Relaxed structures: AuZn3 with Ag on 2 of 8 Au sites and Sn on 7 of 24 Zn sites

The cell and atoms relaxed within their starting symmetry. The learned potential PET-MAD chose the sites of any additives.

The crystal (Ag2Au6Sn7Zn17), relaxed in r2SCAN:
32
Lattice="7.8706 -0.0236 0.2995 -0.0071 7.7036 0.3494 0.4041 0.365 9.9717" pbc="T T T"
Ag 7.689 7.45 0.769
Zn 2.283 0.163 1.275
Zn 4.947 3.6 1.608
Zn 2.411 3.431 1.738
Au 7.597 3.576 1.936
Sn 6.012 0.767 2.606
Zn 0.611 5.913 2.567
Sn 3.91 6.004 2.74
Sn 0.84 1.58 3.483
Sn 3.8 2.245 3.988
Sn 6.31 5.874 4.743
Sn 1.958 5.635 5.046
Sn 6.907 3.046 5.843
Ag 2.224 0.443 5.874
Au 4.291 4.172 6.016
Zn 1.844 3.059 6.088
Au 6.386 0.255 6.262
Zn 4.302 1.69 7.11
Zn 4.228 6.569 7.142
Zn 0.383 6.544 7.467
Zn 0.344 1.377 7.634
Au 8.16 4.024 8.308
Zn 5.542 4.119 8.34
Zn 2.926 4.191 8.273
Zn 2.618 7.895 8.912
Zn 5.781 7.933 9.262
Au 4.162 2.222 9.777
Zn 1.555 2.476 9.795
Au 4.189 5.935 9.846
Zn 6.773 2.426 10.019
Zn 1.564 5.582 9.978
Zn 6.812 5.595 10.091
